Relaxed structures from a DFT study of an adlayer of AlF on Mo(111)

They can include metastable forms and reference structures, such as a clean host or a free molecule. Learned potentials proposed many of the starting structures, and made any amorphous part.

A slab (Al7F7Mo84), relaxed in rev-vdW-DF2 with the first 42 atoms held:
98
Lattice="11.7814 0 0 -5.8907 10.203 0 0 0 27.5" pbc="T T F"
Mo 9.257 0.486 6
Mo 1.683 1.943 6
Mo 5.891 3.401 6
Mo -1.683 4.859 6
Mo 2.525 6.316 6
Mo 6.732 7.774 6
Mo -0.841 9.231 6
Mo 6.732 0.972 6.909
Mo -0.841 2.429 6.909
Mo 3.366 3.887 6.909
Mo 7.574 5.344 6.909
Mo 0 6.802 6.909
Mo 4.208 8.26 6.909
Mo -3.366 9.717 6.909
Mo 0 0 7.818
Mo 4.208 1.458 7.818
Mo 8.415 2.915 7.818
Mo 0.842 4.373 7.818
Mo 5.049 5.83 7.818
Mo -2.525 7.288 7.818
Mo 1.683 8.745 7.818
Mo 9.257 0.486 8.727
Mo 1.683 1.943 8.727
Mo 5.891 3.401 8.727
Mo -1.683 4.859 8.727
Mo 2.525 6.316 8.727
Mo 6.732 7.774 8.727
Mo -0.841 9.231 8.727
Mo 6.732 0.972 9.636
Mo -0.841 2.429 9.636
Mo 3.366 3.887 9.636
Mo 7.574 5.344 9.636
Mo 0 6.802 9.636
Mo 4.208 8.26 9.636
Mo -3.366 9.717 9.636
Mo 0 0 10.545
Mo 4.208 1.458 10.545
Mo 8.415 2.915 10.545
Mo 0.842 4.373 10.545
Mo 5.049 5.83 10.545
Mo -2.525 7.288 10.545
Mo 1.683 8.745 10.545
Mo 9.263 0.481 11.461
Mo 1.678 1.935 11.468
Mo 5.893 3.402 11.451
Mo -1.682 4.859 11.463
Mo 2.526 6.317 11.457
Mo 6.735 7.779 11.481
Mo -0.85 9.23 11.471
Mo 6.735 0.968 12.384
Mo -0.84 2.421 12.378
Mo 3.361 3.873 12.359
Mo 7.57 5.359 12.363
Mo -0.007 6.795 12.36
Mo 4.223 8.265 12.369
Mo -3.378 9.707 12.382
Mo 4.205 1.463 13.304
Mo 8.421 2.897 13.295
Mo 0.84 4.359 13.314
Mo 5.056 5.843 13.309
Mo -2.539 7.291 13.325
Mo 1.659 8.75 13.303
Mo 5.892 10.191 13.336
Mo 5.888 3.408 14.091
Mo -1.708 4.893 14.137
Mo 2.525 6.291 14.091
Mo 9.293 0.468 14.153
Mo 1.643 1.91 14.184
Mo -0.864 9.189 14.169
Mo 6.738 7.827 14.272
Mo 7.584 5.333 15.091
Mo 4.177 8.263 15.094
Mo -3.355 9.715 15.11
Mo -0.822 2.377 15.165
Mo 3.391 3.942 15.237
Mo -0.038 6.784 15.156
Mo 6.716 0.979 15.256
Mo 4.2 1.493 15.75
Mo 8.432 2.928 15.79
Mo 0.815 4.373 15.798
Mo 5.087 5.877 15.779
Mo 1.669 8.705 15.772
Mo -2.609 7.279 15.939
Mo 5.858 10.171 16.012
Al 9.042 0.518 16.832
Al 6.001 3.377 16.817
Al -1.639 4.777 16.842
Al 2.483 6.391 16.818
Al 1.792 1.995 16.946
Al -0.801 9.413 16.89
F 1.009 0.678 17.82
Al 3.496 4.015 17.836
F -2.271 6.157 17.8
F 4.473 10.194 17.849
F 5.121 3.667 18.532
F 2.918 5.573 18.534
F -1.075 8.906 18.467
F 2.416 2.806 18.59

A slab (Al9F9Mo84), relaxed in rev-vdW-DF2 with the first 42 atoms held:
102
Lattice="11.7814 0 0 -5.8907 10.203 0 0 0 27.5" pbc="T T F"
Mo 9.257 0.486 6
Mo 1.683 1.943 6
Mo 5.891 3.401 6
Mo -1.683 4.859 6
Mo 2.525 6.316 6
Mo 6.732 7.774 6
Mo -0.841 9.231 6
Mo 6.732 0.972 6.909
Mo -0.841 2.429 6.909
Mo 3.366 3.887 6.909
Mo 7.574 5.344 6.909
Mo 0 6.802 6.909
Mo 4.208 8.26 6.909
Mo -3.366 9.717 6.909
Mo 0 0 7.818
Mo 4.208 1.458 7.818
Mo 8.415 2.915 7.818
Mo 0.842 4.373 7.818
Mo 5.049 5.83 7.818
Mo -2.525 7.288 7.818
Mo 1.683 8.745 7.818
Mo 9.257 0.486 8.727
Mo 1.683 1.943 8.727
Mo 5.891 3.401 8.727
Mo -1.683 4.859 8.727
Mo 2.525 6.316 8.727
Mo 6.732 7.774 8.727
Mo -0.841 9.231 8.727
Mo 6.732 0.972 9.636
Mo -0.841 2.429 9.636
Mo 3.366 3.887 9.636
Mo 7.574 5.344 9.636
Mo 0 6.802 9.636
Mo 4.208 8.26 9.636
Mo -3.366 9.717 9.636
Mo 0 0 10.545
Mo 4.208 1.458 10.545
Mo 8.415 2.915 10.545
Mo 0.842 4.373 10.545
Mo 5.049 5.83 10.545
Mo -2.525 7.288 10.545
Mo 1.683 8.745 10.545
Mo 9.257 0.475 11.469
Mo 1.679 1.935 11.466
Mo 5.884 3.402 11.454
Mo -1.68 4.863 11.469
Mo 2.528 6.319 11.459
Mo 6.738 7.776 11.481
Mo -0.842 9.226 11.469
Mo 6.732 0.966 12.377
Mo -0.844 2.417 12.367
Mo 3.361 3.881 12.355
Mo 7.568 5.343 12.374
Mo -0.005 6.803 12.361
Mo 4.215 8.256 12.378
Mo -3.368 9.707 12.371
Mo 4.206 1.456 13.301
Mo 8.4 2.913 13.262
Mo 0.837 4.366 13.302
Mo 5.056 5.841 13.315
Mo -2.53 7.274 13.334
Mo 1.684 8.747 13.323
Mo 5.878 10.191 13.326
Mo 9.266 0.487 14.123
Mo 5.879 3.39 14.091
Mo -1.713 4.87 14.12
Mo 2.523 6.312 14.095
Mo -0.848 9.204 14.144
Mo 1.656 1.928 14.16
Mo 6.75 7.795 14.195
Mo -3.369 9.712 15.114
Mo 6.722 0.977 15.244
Mo -0.846 2.412 15.16
Mo 3.36 3.88 15.22
Mo 7.603 5.373 15.248
Mo -0.018 6.782 15.185
Mo 4.218 8.299 15.271
Mo 4.176 1.441 15.776
Mo 8.387 2.924 15.817
Mo 0.831 4.363 15.765
Mo 5.03 5.814 15.77
Mo 1.671 8.746 15.816
Mo 0.011 0.023 15.959
Mo -2.483 7.283 15.971
Al 2.483 6.425 16.833
Al 9.172 0.5 16.85
Al 6.009 3.385 16.851
Al -1.63 4.7 16.859
Al 6.597 7.603 16.919
Al -0.797 9.353 16.863
Al 1.748 1.995 16.975
Al 3.465 4.024 17.825
F 0.696 0.855 17.857
F -1.739 8.216 17.858
Al 8.664 2.834 18.46
F 5.073 3.631 18.517
F 2.853 5.569 18.526
F 6.945 7.997 18.507
F 9.351 1.137 18.602
F 2.387 2.805 18.589
F -1.829 4.12 18.644
F 7.687 2.993 19.793

A slab (Al9F9Mo84), relaxed in rev-vdW-DF2 with the first 42 atoms held:
102
Lattice="11.7814 0 0 -5.8907 10.203 0 0 0 27.5" pbc="T T F"
Mo 9.257 0.486 6
Mo 1.683 1.943 6
Mo 5.891 3.401 6
Mo -1.683 4.859 6
Mo 2.525 6.316 6
Mo 6.732 7.774 6
Mo -0.841 9.231 6
Mo 6.732 0.972 6.909
Mo -0.841 2.429 6.909
Mo 3.366 3.887 6.909
Mo 7.574 5.344 6.909
Mo 0 6.802 6.909
Mo 4.208 8.26 6.909
Mo -3.366 9.717 6.909
Mo 0 0 7.818
Mo 4.208 1.458 7.818
Mo 8.415 2.915 7.818
Mo 0.842 4.373 7.818
Mo 5.049 5.83 7.818
Mo -2.525 7.288 7.818
Mo 1.683 8.745 7.818
Mo 9.257 0.486 8.727
Mo 1.683 1.943 8.727
Mo 5.891 3.401 8.727
Mo -1.683 4.859 8.727
Mo 2.525 6.316 8.727
Mo 6.732 7.774 8.727
Mo -0.841 9.231 8.727
Mo 6.732 0.972 9.636
Mo -0.841 2.429 9.636
Mo 3.366 3.887 9.636
Mo 7.574 5.344 9.636
Mo 0 6.802 9.636
Mo 4.208 8.26 9.636
Mo -3.366 9.717 9.636
Mo 0 0 10.545
Mo 4.208 1.458 10.545
Mo 8.415 2.915 10.545
Mo 0.842 4.373 10.545
Mo 5.049 5.83 10.545
Mo -2.525 7.288 10.545
Mo 1.683 8.745 10.545
Mo 9.264 0.482 11.476
Mo 1.676 1.937 11.47
Mo 5.891 3.4 11.454
Mo -1.683 4.855 11.457
Mo 2.529 6.315 11.467
Mo 6.726 7.778 11.474
Mo -0.84 9.232 11.456
Mo 0.004 6.798 12.35
Mo 6.74 0.97 12.375
Mo -0.836 2.414 12.371
Mo 3.36 3.875 12.37
Mo 7.563 5.342 12.371
Mo 4.208 8.255 12.378
Mo -3.382 9.718 12.368
Mo 4.202 1.46 13.301
Mo 8.412 2.904 13.307
Mo 0.841 4.366 13.318
Mo 5.048 5.832 13.326
Mo -2.54 7.286 13.301
Mo 1.686 8.748 13.322
Mo 5.878 10.19 13.348
Mo 5.889 3.395 14.09
Mo -1.698 4.875 14.085
Mo 2.503 6.294 14.143
Mo -0.831 9.232 14.087
Mo 9.293 0.465 14.191
Mo 1.649 1.915 14.188
Mo 6.701 7.805 14.184
Mo -0.823 2.404 15.163
Mo 3.349 3.901 15.248
Mo -0.013 6.794 15.222
Mo 4.207 8.272 15.228
Mo -3.399 9.722 15.161
Mo 6.717 0.968 15.274
Mo 7.574 5.33 15.267
Mo 4.176 1.477 15.772
Mo 8.453 2.919 15.784
Mo 0.816 4.371 15.796
Mo 5.026 5.807 15.788
Mo -2.52 7.313 15.758
Mo 1.661 8.714 15.788
Mo 0.004 0.006 16.019
Al 6.079 3.346 16.822
Al -1.757 4.811 16.835
Al -0.918 9.406 16.821
Al 9.021 0.466 16.935
Al 6.782 7.552 16.915
Al 1.746 2.028 16.995
Al 2.492 6.377 17.053
Al -0.245 6.921 17.825
F 0.721 0.86 17.862
Al 3.628 3.87 17.851
F 9.554 0.479 18.522
F 5.251 3.452 18.524
F -1.258 5.604 18.531
F 6.657 8.072 18.502
F -0.792 8.515 18.496
F 2.47 2.744 18.627
F 3.323 5.443 18.585
F 1.314 6.783 18.621

A slab (Al9F9Mo84), relaxed in rev-vdW-DF2 with the first 42 atoms held:
102
Lattice="11.7814 0 0 -5.8907 10.203 0 0 0 27.5" pbc="T T F"
Mo 9.257 0.486 6
Mo 1.683 1.943 6
Mo 5.891 3.401 6
Mo -1.683 4.859 6
Mo 2.525 6.316 6
Mo 6.732 7.774 6
Mo -0.841 9.231 6
Mo 6.732 0.972 6.909
Mo -0.841 2.429 6.909
Mo 3.366 3.887 6.909
Mo 7.574 5.344 6.909
Mo 0 6.802 6.909
Mo 4.208 8.26 6.909
Mo -3.366 9.717 6.909
Mo 0 0 7.818
Mo 4.208 1.458 7.818
Mo 8.415 2.915 7.818
Mo 0.842 4.373 7.818
Mo 5.049 5.83 7.818
Mo -2.525 7.288 7.818
Mo 1.683 8.745 7.818
Mo 9.257 0.486 8.727
Mo 1.683 1.943 8.727
Mo 5.891 3.401 8.727
Mo -1.683 4.859 8.727
Mo 2.525 6.316 8.727
Mo 6.732 7.774 8.727
Mo -0.841 9.231 8.727
Mo 6.732 0.972 9.636
Mo -0.841 2.429 9.636
Mo 3.366 3.887 9.636
Mo 7.574 5.344 9.636
Mo 0 6.802 9.636
Mo 4.208 8.26 9.636
Mo -3.366 9.717 9.636
Mo 0 0 10.545
Mo 4.208 1.458 10.545
Mo 8.415 2.915 10.545
Mo 0.842 4.373 10.545
Mo 5.049 5.83 10.545
Mo -2.525 7.288 10.545
Mo 1.683 8.745 10.545
Mo 9.256 0.486 11.465
Mo 1.684 1.939 11.478
Mo 5.889 3.402 11.464
Mo -1.679 4.859 11.46
Mo 2.521 6.314 11.465
Mo 6.733 7.77 11.466
Mo -0.837 9.233 11.468
Mo 6.73 0.967 12.365
Mo -0.833 2.431 12.368
Mo 3.363 3.88 12.36
Mo 7.57 5.343 12.379
Mo -0.006 6.796 12.368
Mo 4.199 8.245 12.364
Mo -3.365 9.722 12.367
Mo 4.204 1.462 13.326
Mo 8.404 2.927 13.296
Mo 0.846 4.362 13.328
Mo 5.035 5.828 13.322
Mo -2.53 7.276 13.302
Mo 1.689 8.744 13.325
Mo 5.884 10.194 13.312
Mo 9.269 0.467 14.111
Mo 5.87 3.396 14.104
Mo -1.686 4.867 14.13
Mo 2.495 6.289 14.102
Mo 6.702 7.78 14.115
Mo -0.838 9.243 14.139
Mo 1.689 1.94 14.178
Mo -0.848 2.415 15.119
Mo -3.372 9.705 15.119
Mo 6.728 0.983 15.183
Mo 0.012 6.796 15.174
Mo 3.342 3.859 15.263
Mo 7.548 5.369 15.295
Mo 4.215 8.294 15.31
Mo 8.415 2.924 15.783
Mo 5.004 5.841 15.8
Mo -2.52 7.323 15.798
Mo 1.674 8.749 15.829
Mo 0.002 0.003 15.887
Mo 4.228 1.449 15.916
Mo 0.787 4.342 15.918
Al 9.157 0.619 16.822
Al 6.013 3.48 16.84
Al -1.825 4.887 16.834
Al 2.504 6.378 16.841
Al 6.824 7.681 16.84
Al 1.709 1.966 16.942
Al -0.816 9.144 16.852
F 0.714 0.81 17.837
F 4.573 0.31 17.866
Al 3.467 3.937 17.856
F -0.406 4.609 17.858
Al 4.316 8.457 18.012
F 3.884 10.201 18.449
F 2.628 5.373 18.497
F 6.085 8.185 18.471
F 2.439 2.649 18.574
F 5.087 3.631 18.565
F 3.536 7.679 19.27

A slab (Al11F11Mo84), relaxed in rev-vdW-DF2 with the first 42 atoms held:
106
Lattice="11.7814 0 0 -5.8907 10.203 0 0 0 27.5" pbc="T T F"
Mo 9.257 0.486 6
Mo 1.683 1.943 6
Mo 5.891 3.401 6
Mo -1.683 4.859 6
Mo 2.525 6.316 6
Mo 6.732 7.774 6
Mo -0.841 9.231 6
Mo 6.732 0.972 6.909
Mo -0.841 2.429 6.909
Mo 3.366 3.887 6.909
Mo 7.574 5.344 6.909
Mo 0 6.802 6.909
Mo 4.208 8.26 6.909
Mo -3.366 9.717 6.909
Mo 0 0 7.818
Mo 4.208 1.458 7.818
Mo 8.415 2.915 7.818
Mo 0.842 4.373 7.818
Mo 5.049 5.83 7.818
Mo -2.525 7.288 7.818
Mo 1.683 8.745 7.818
Mo 9.257 0.486 8.727
Mo 1.683 1.943 8.727
Mo 5.891 3.401 8.727
Mo -1.683 4.859 8.727
Mo 2.525 6.316 8.727
Mo 6.732 7.774 8.727
Mo -0.841 9.231 8.727
Mo 6.732 0.972 9.636
Mo -0.841 2.429 9.636
Mo 3.366 3.887 9.636
Mo 7.574 5.344 9.636
Mo 0 6.802 9.636
Mo 4.208 8.26 9.636
Mo -3.366 9.717 9.636
Mo 0 0 10.545
Mo 4.208 1.458 10.545
Mo 8.415 2.915 10.545
Mo 0.842 4.373 10.545
Mo 5.049 5.83 10.545
Mo -2.525 7.288 10.545
Mo 1.683 8.745 10.545
Mo 9.253 0.49 11.462
Mo 1.684 1.94 11.457
Mo 5.895 3.402 11.475
Mo -1.685 4.857 11.471
Mo 2.532 6.312 11.465
Mo 6.734 7.768 11.467
Mo -0.844 9.229 11.46
Mo 6.731 0.973 12.374
Mo -0.85 2.434 12.358
Mo 3.364 3.886 12.367
Mo 7.584 5.332 12.38
Mo -0.002 6.799 12.369
Mo 4.207 8.243 12.363
Mo -3.363 9.71 12.373
Mo 4.216 1.461 13.313
Mo 8.406 2.924 13.349
Mo 0.831 4.385 13.308
Mo 5.054 5.816 13.33
Mo -2.529 7.263 13.341
Mo 1.683 8.742 13.297
Mo 5.877 10.201 13.305
Mo 9.261 0.489 14.095
Mo 1.662 1.95 14.083
Mo 5.873 3.4 14.128
Mo 6.715 7.735 14.108
Mo -0.837 9.242 14.092
Mo -1.703 4.876 14.163
Mo 2.532 6.307 14.158
Mo -3.388 9.703 15.094
Mo -0.84 2.434 15.242
Mo 3.359 3.869 15.189
Mo 4.238 8.259 15.188
Mo 6.731 0.97 15.293
Mo -0.037 6.826 15.261
Mo 7.564 5.355 15.398
Mo 0.041 0.008 15.816
Mo 8.421 2.909 15.827
Mo 0.806 4.427 15.767
Mo 1.716 8.717 15.758
Mo 4.118 1.419 15.887
Mo 5.048 5.797 15.903
Mo -2.537 7.371 15.857
Al 9.177 0.349 16.82
Al 1.724 2.138 16.84
Al 5.85 3.204 16.831
Al 6.683 7.855 16.826
Al -0.695 9.41 16.839
Al 2.5 6.313 16.945
Al -1.703 4.874 17.108
Al -3.265 9.881 17.713
F 3.999 5.963 17.83
Al -0.827 2.171 17.851
Al 0.04 7.049 17.875
Al 7.207 5.355 18.09
F 9.87 0.886 18.518
F 5.997 4.018 18.48
F 6.517 7.006 18.48
F 0.809 2.135 18.58
F -1.501 3.605 18.589
F -1.134 5.995 18.614
F 1.596 6.578 18.607
F -0.321 8.659 18.573
F 8.264 5.148 19.359
F -3.422 9.684 19.36

A slab (Al11F11Mo84), relaxed in rev-vdW-DF2 with the first 42 atoms held:
106
Lattice="11.7814 0 0 -5.8907 10.203 0 0 0 27.5" pbc="T T F"
Mo 9.257 0.486 6
Mo 1.683 1.943 6
Mo 5.891 3.401 6
Mo -1.683 4.859 6
Mo 2.525 6.316 6
Mo 6.732 7.774 6
Mo -0.841 9.231 6
Mo 6.732 0.972 6.909
Mo -0.841 2.429 6.909
Mo 3.366 3.887 6.909
Mo 7.574 5.344 6.909
Mo 0 6.802 6.909
Mo 4.208 8.26 6.909
Mo -3.366 9.717 6.909
Mo 0 0 7.818
Mo 4.208 1.458 7.818
Mo 8.415 2.915 7.818
Mo 0.842 4.373 7.818
Mo 5.049 5.83 7.818
Mo -2.525 7.288 7.818
Mo 1.683 8.745 7.818
Mo 9.257 0.486 8.727
Mo 1.683 1.943 8.727
Mo 5.891 3.401 8.727
Mo -1.683 4.859 8.727
Mo 2.525 6.316 8.727
Mo 6.732 7.774 8.727
Mo -0.841 9.231 8.727
Mo 6.732 0.972 9.636
Mo -0.841 2.429 9.636
Mo 3.366 3.887 9.636
Mo 7.574 5.344 9.636
Mo 0 6.802 9.636
Mo 4.208 8.26 9.636
Mo -3.366 9.717 9.636
Mo 0 0 10.545
Mo 4.208 1.458 10.545
Mo 8.415 2.915 10.545
Mo 0.842 4.373 10.545
Mo 5.049 5.83 10.545
Mo -2.525 7.288 10.545
Mo 1.683 8.745 10.545
Mo 9.26 0.483 11.473
Mo 1.678 1.939 11.474
Mo 5.886 3.398 11.468
Mo -1.679 4.862 11.466
Mo 2.531 6.313 11.464
Mo 6.732 7.772 11.469
Mo -0.84 9.231 11.459
Mo 6.728 0.97 12.371
Mo -0.845 2.425 12.376
Mo 3.364 3.879 12.367
Mo 7.573 5.333 12.37
Mo 0.005 6.799 12.357
Mo 4.206 8.253 12.373
Mo -3.371 9.715 12.368
Mo 4.2 1.455 13.331
Mo 8.41 2.91 13.285
Mo 0.837 4.373 13.311
Mo 5.048 5.823 13.324
Mo -2.535 7.282 13.319
Mo 1.69 8.744 13.31
Mo 5.883 10.199 13.348
Mo 9.247 0.499 14.109
Mo 1.657 1.94 14.143
Mo 5.903 3.373 14.116
Mo -1.697 4.849 14.111
Mo 2.531 6.32 14.14
Mo 6.712 7.778 14.106
Mo -0.85 9.232 14.087
Mo -0.833 2.425 15.227
Mo 3.35 3.887 15.238
Mo 7.579 5.342 15.243
Mo -0.012 6.818 15.225
Mo 6.723 0.959 15.259
Mo 4.219 8.261 15.303
Mo -3.375 9.71 15.262
Mo 4.141 1.459 15.827
Mo 0.837 4.419 15.78
Mo 5.056 5.789 15.79
Mo -2.537 7.306 15.799
Mo 1.672 8.735 15.773
Mo 8.439 2.925 15.929
Mo 5.851 10.192 15.889
Al 9.191 0.412 16.838
Al 6.064 3.318 16.843
Al 6.662 7.608 16.817
Al -0.802 9.363 16.824
Al 1.607 2.134 16.942
Al -1.747 4.784 16.859
Al 2.548 6.418 17.038
Al 3.591 3.869 17.847
Al -0.166 6.87 17.824
Al -3.593 9.675 17.959
F 0.973 0.788 18.122
Al 8.581 2.636 18.447
F 5.194 3.402 18.531
F 3.445 5.492 18.532
F -1.204 5.587 18.544
F -4.708 8.307 18.48
F -0.612 8.475 18.499
F 2.349 2.884 18.63
F 1.394 6.722 18.619
F 9.125 0.9 18.652
F -2.67 9.99 19.309
F 8.422 3.241 19.98

A slab (Al11F11Mo84), relaxed in rev-vdW-DF2 with the first 42 atoms held:
106
Lattice="11.7814 0 0 -5.8907 10.203 0 0 0 27.5" pbc="T T F"
Mo 9.257 0.486 6
Mo 1.683 1.943 6
Mo 5.891 3.401 6
Mo -1.683 4.859 6
Mo 2.525 6.316 6
Mo 6.732 7.774 6
Mo -0.841 9.231 6
Mo 6.732 0.972 6.909
Mo -0.841 2.429 6.909
Mo 3.366 3.887 6.909
Mo 7.574 5.344 6.909
Mo 0 6.802 6.909
Mo 4.208 8.26 6.909
Mo -3.366 9.717 6.909
Mo 0 0 7.818
Mo 4.208 1.458 7.818
Mo 8.415 2.915 7.818
Mo 0.842 4.373 7.818
Mo 5.049 5.83 7.818
Mo -2.525 7.288 7.818
Mo 1.683 8.745 7.818
Mo 9.257 0.486 8.727
Mo 1.683 1.943 8.727
Mo 5.891 3.401 8.727
Mo -1.683 4.859 8.727
Mo 2.525 6.316 8.727
Mo 6.732 7.774 8.727
Mo -0.841 9.231 8.727
Mo 6.732 0.972 9.636
Mo -0.841 2.429 9.636
Mo 3.366 3.887 9.636
Mo 7.574 5.344 9.636
Mo 0 6.802 9.636
Mo 4.208 8.26 9.636
Mo -3.366 9.717 9.636
Mo 0 0 10.545
Mo 4.208 1.458 10.545
Mo 8.415 2.915 10.545
Mo 0.842 4.373 10.545
Mo 5.049 5.83 10.545
Mo -2.525 7.288 10.545
Mo 1.683 8.745 10.545
Mo 9.257 0.481 11.456
Mo 1.681 1.944 11.466
Mo 5.894 3.404 11.457
Mo -1.681 4.861 11.472
Mo 2.527 6.313 11.473
Mo 6.735 7.769 11.467
Mo -0.845 9.226 11.461
Mo 6.729 0.963 12.359
Mo -0.84 2.426 12.365
Mo 3.364 3.886 12.366
Mo 7.578 5.338 12.388
Mo -0.004 6.791 12.372
Mo 4.206 8.245 12.373
Mo -3.372 9.709 12.373
Mo 4.199 1.454 13.301
Mo 8.419 2.908 13.31
Mo 0.847 4.375 13.341
Mo 5.055 5.833 13.338
Mo -2.539 7.285 13.349
Mo 1.672 8.733 13.304
Mo 5.882 10.198 13.304
Mo 9.236 0.469 14.08
Mo 1.674 1.948 14.144
Mo 5.905 3.397 14.074
Mo -1.682 4.85 14.141
Mo 6.723 7.773 14.101
Mo -0.874 9.23 14.091
Mo 2.528 6.318 14.157
Mo -0.811 2.465 15.244
Mo 3.384 3.921 15.239
Mo 6.723 0.961 15.264
Mo 7.606 5.326 15.318
Mo -0.038 6.771 15.26
Mo 4.182 8.241 15.307
Mo -3.398 9.738 15.302
Mo 11.718 0.046 15.767
Mo 4.177 1.507 15.764
Mo 8.467 2.884 15.783
Mo 0.88 4.383 15.834
Mo 5.105 5.815 15.838
Mo 1.606 8.706 15.766
Mo -2.554 7.272 15.852
Al 9.062 0.294 16.814
Al 6.064 3.279 16.784
Al 6.625 8.019 16.816
Al -0.947 9.449 16.808
Al 1.68 1.841 17.064
Al -1.585 4.878 17.058
Al 2.652 6.373 17.055
Al -1.061 2.147 17.842
Al 3.638 3.781 17.842
Al 7.43 5.673 17.908
Al -0.012 7.138 17.863
F 9.573 0.909 18.51
F 5.276 3.367 18.497
F 6.901 7.339 18.503
F -0.64 8.718 18.509
F 0.44 1.672 18.621
F 2.68 2.527 18.621
F -1.591 3.638 18.598
F 3.298 5.31 18.639
F 1.597 7.03 18.585
F -1.028 5.992 18.698
F 7.681 4.882 19.351

A slab (Al14F14Mo84), relaxed in rev-vdW-DF2 with the first 42 atoms held:
112
Lattice="11.7814 0 0 -5.8907 10.203 0 0 0 27.5" pbc="T T F"
Mo 9.257 0.486 6
Mo 1.683 1.943 6
Mo 5.891 3.401 6
Mo -1.683 4.859 6
Mo 2.525 6.316 6
Mo 6.732 7.774 6
Mo -0.841 9.231 6
Mo 6.732 0.972 6.909
Mo -0.841 2.429 6.909
Mo 3.366 3.887 6.909
Mo 7.574 5.344 6.909
Mo 0 6.802 6.909
Mo 4.208 8.26 6.909
Mo -3.366 9.717 6.909
Mo 0 0 7.818
Mo 4.208 1.458 7.818
Mo 8.415 2.915 7.818
Mo 0.842 4.373 7.818
Mo 5.049 5.83 7.818
Mo -2.525 7.288 7.818
Mo 1.683 8.745 7.818
Mo 9.257 0.486 8.727
Mo 1.683 1.943 8.727
Mo 5.891 3.401 8.727
Mo -1.683 4.859 8.727
Mo 2.525 6.316 8.727
Mo 6.732 7.774 8.727
Mo -0.841 9.231 8.727
Mo 6.732 0.972 9.636
Mo -0.841 2.429 9.636
Mo 3.366 3.887 9.636
Mo 7.574 5.344 9.636
Mo 0 6.802 9.636
Mo 4.208 8.26 9.636
Mo -3.366 9.717 9.636
Mo 0 0 10.545
Mo 4.208 1.458 10.545
Mo 8.415 2.915 10.545
Mo 0.842 4.373 10.545
Mo 5.049 5.83 10.545
Mo -2.525 7.288 10.545
Mo 1.683 8.745 10.545
Mo 9.268 0.491 11.468
Mo 1.668 1.937 11.471
Mo 5.891 3.401 11.458
Mo -1.679 4.861 11.475
Mo 2.523 6.319 11.463
Mo 6.735 7.769 11.476
Mo -0.838 9.228 11.457
Mo 6.74 0.973 12.35
Mo -0.831 2.428 12.382
Mo 3.353 3.889 12.357
Mo 7.582 5.332 12.388
Mo -0.007 6.801 12.37
Mo 4.202 8.266 12.374
Mo -3.368 9.699 12.369
Mo 4.174 1.427 13.266
Mo 8.424 2.922 13.292
Mo 0.826 4.384 13.314
Mo 5.047 5.833 13.3
Mo -2.526 7.285 13.32
Mo 1.688 8.755 13.296
Mo 5.899 10.187 13.345
Mo 9.274 0.527 14.13
Mo 1.702 1.9 14.131
Mo 5.891 3.374 14.092
Mo -1.677 4.85 14.139
Mo 2.492 6.354 14.111
Mo 6.733 7.745 14.115
Mo -0.884 9.246 14.088
Mo 6.679 1.002 15.022
Mo 3.351 3.848 15.004
Mo -0.803 2.432 15.19
Mo 7.54 5.319 15.229
Mo 0.044 6.845 15.24
Mo 4.199 8.251 15.209
Mo -3.38 9.683 15.311
Mo 4.895 5.781 15.836
Mo 1.708 8.899 15.804
Mo 0.952 4.397 15.902
Mo -5.831 10.115 15.925
Mo 8.423 2.887 16.009
Mo -2.503 7.243 15.975
Mo 4.203 1.49 16.085
Al -0.834 9.271 16.731
Al 1.62 2.052 16.838
Al 5.926 3.515 16.785
Al -1.733 4.749 16.783
Al 6.669 7.613 16.768
Al 9.395 0.5 16.86
Al 2.43 6.586 16.933
Al 7.002 1.029 17.587
Al 3.269 4.134 17.607
F 10.763 0.131 17.903
Al -0.298 6.889 18.096
Al -3.249 10.031 18.062
F -0.504 4.984 18.169
F -0.297 8.751 18.435
F 1.38 1.093 18.459
F 6.735 7.12 18.532
Al 4.515 1.816 18.636
Al 8.147 3.655 18.592
F 1.411 6.769 18.637
Al -3.168 6.937 18.593
F 6.325 3.861 18.68
F 6.149 1.253 19.22
F 3.752 3.351 19.262
F -3.344 8.67 19.252
F 8.341 5.322 19.356
F -1.513 6.883 19.463
F 3.598 0.639 19.552
F 8.598 2.687 19.88
